Relaxed surfaces of KCoNi2O6 (C2/c)

Miller indices refer to the conventional cell with roughly a = 8.3 Å, b = 4.8 Å, c = 13.9 Å, beta = 113.2°. A slab's termination, or an adsorbate's site, needn't be the most stable one. Unless it was free, the lattice is the bulk crystal's, which may come from another functional.

A (001) slab (4 Co, 4 K, 8 Ni and 24 O atoms), relaxed in r2SCAN+U with the first 14 atoms held:
40
Lattice="4.8204 0 0 -0.0001 8.3492 0 0 0 28.3075" pbc="T T F"
O 3.177 0.046 11.932
O 0.767 1.4 11.932
O 3.143 2.81 11.93
O 0.767 4.22 11.932
O 3.177 5.575 11.932
O 0.733 6.985 11.93
K 1.528 2.812 14.154
K 3.939 6.986 14.154
O 3.13 0.035 16.377
O 0.687 1.447 16.375
O 3.129 2.857 16.375
O 0.72 4.21 16.377
O 3.097 5.621 16.375
O 0.719 7.031 16.375
K 0.793 6.985 8.06
O 1.549 0.047 10.002
O 3.962 1.396 10.002
O 1.585 2.81 10.007
O 3.962 4.224 10.002
O 1.549 5.574 10.002
O 3.982 6.985 9.998
Ni 4.769 0.036 10.973
Ni 2.367 1.424 10.961
Co 4.777 2.81 10.956
Ni 2.367 4.197 10.961
Ni 4.769 5.585 10.973
Co 2.359 6.985 10.977
Ni 4.731 0.055 17.35
Co 2.32 1.439 17.348
Ni 4.72 2.829 17.336
Ni 2.313 4.231 17.332
Co 4.722 5.628 17.334
Ni 2.318 7.02 17.346
O 1.506 0.036 18.303
O 3.947 1.451 18.306
O 1.499 2.857 18.305
O 3.9 4.211 18.311
O 1.534 5.621 18.305
O 3.916 7.027 18.302
K 0.686 4.265 20.249

A (001) slab (2 Co, 2 K, 4 Ni and 12 O atoms), relaxed in r2SCAN+U with the first 7 atoms held:
20
Lattice="4.8204 0 0 -2.4102 4.1746 0 0 0 26.0859" pbc="T T F"
K 3.199 2.646 11.932
O 4.006 1.247 14.156
O 1.596 2.6 14.154
O -0.782 4.01 14.154
Ni 2.408 1.226 15.119
Ni 0.002 2.62 15.119
Co 2.41 4.01 15.119
O 0.786 1.277 7.899
O 3.219 2.682 7.902
O 0.808 4.047 7.899
Co 2.407 1.276 8.816
Ni -0.001 2.669 8.835
Ni 2.407 4.061 8.836
O 4.028 1.276 9.804
O 1.596 2.68 9.804
O -0.812 4.05 9.805
O 0.821 1.24 16.105
O 3.218 2.612 16.104
O 0.784 4.001 16.105
K 4.03 1.205 18.03

A (001) slab (8 Co, 8 K, 16 Ni and 48 O atoms), relaxed in r2SCAN+U with the first 28 atoms held:
80
Lattice="8.3492 0 0 0.0001 9.6408 0 0 0 28.3075" pbc="T T F"
O 1.364 0.733 11.93
O 4.129 0.767 11.932
O 6.949 0.767 11.932
O 5.539 3.143 11.93
O 2.774 3.177 11.932
O 8.303 3.177 11.932
O 1.364 5.554 11.93
O 4.129 5.587 11.932
O 6.949 5.587 11.932
O 2.774 7.998 11.932
O 5.539 7.964 11.93
O 8.303 7.998 11.932
K 5.537 1.529 14.154
K 1.363 3.939 14.154
K 5.537 6.349 14.154
K 1.363 8.759 14.154
O 1.318 0.719 16.375
O 4.14 0.72 16.377
O 6.903 0.687 16.375
O 2.728 3.097 16.375
O 5.493 3.129 16.375
O 8.314 3.13 16.377
O 1.318 5.539 16.375
O 4.14 5.54 16.377
O 6.903 5.507 16.375
O 2.728 7.918 16.375
O 5.493 7.95 16.375
O 8.314 7.951 16.377
K 5.538 4.856 8.026
K 1.364 0.736 8.05
O 2.776 1.549 10.001
O 8.301 1.549 10.001
O 5.539 1.587 10
O 1.364 3.987 10.004
O 4.135 3.962 10.001
O 6.943 3.962 10.001
O 2.778 6.366 9.998
O 5.539 6.4 10.012
O 8.3 6.366 9.998
O 1.364 8.809 10.008
O 4.123 8.781 10.002
O 6.954 8.781 10.002
Co 1.364 2.368 10.974
Ni 4.15 2.362 10.963
Ni 6.927 2.362 10.963
Ni 2.754 4.775 10.961
Co 5.539 4.774 10.993
Ni 8.323 4.775 10.961
Co 1.364 7.174 10.958
Ni 4.142 7.186 10.964
Ni 6.936 7.186 10.964
Ni 2.762 9.59 10.974
Co 5.539 9.59 10.956
Ni 8.316 9.59 10.974
Ni 1.334 2.316 17.347
Ni 4.119 2.319 17.318
Co 6.906 2.318 17.347
Co 2.725 4.73 17.344
Ni 5.517 4.728 17.344
Ni 8.294 4.719 17.348
Ni 1.342 7.131 17.333
Co 6.9 7.133 17.333
Co 2.733 9.545 17.345
Ni 5.506 9.542 17.345
Ni 8.294 9.553 17.335
Ni 4.119 7.135 17.35
O 2.735 1.538 18.308
O 5.485 1.505 18.306
O 8.313 1.498 18.306
O 1.321 3.909 18.305
O 4.139 3.909 18.301
O 6.902 3.941 18.308
O 5.499 6.322 18.303
O 8.313 6.316 18.301
O 2.723 6.355 18.306
O 1.318 8.732 18.306
O 4.138 8.737 18.309
O 6.9 8.765 18.307
K 4.113 2.385 20.307
K 8.259 7.866 20.254
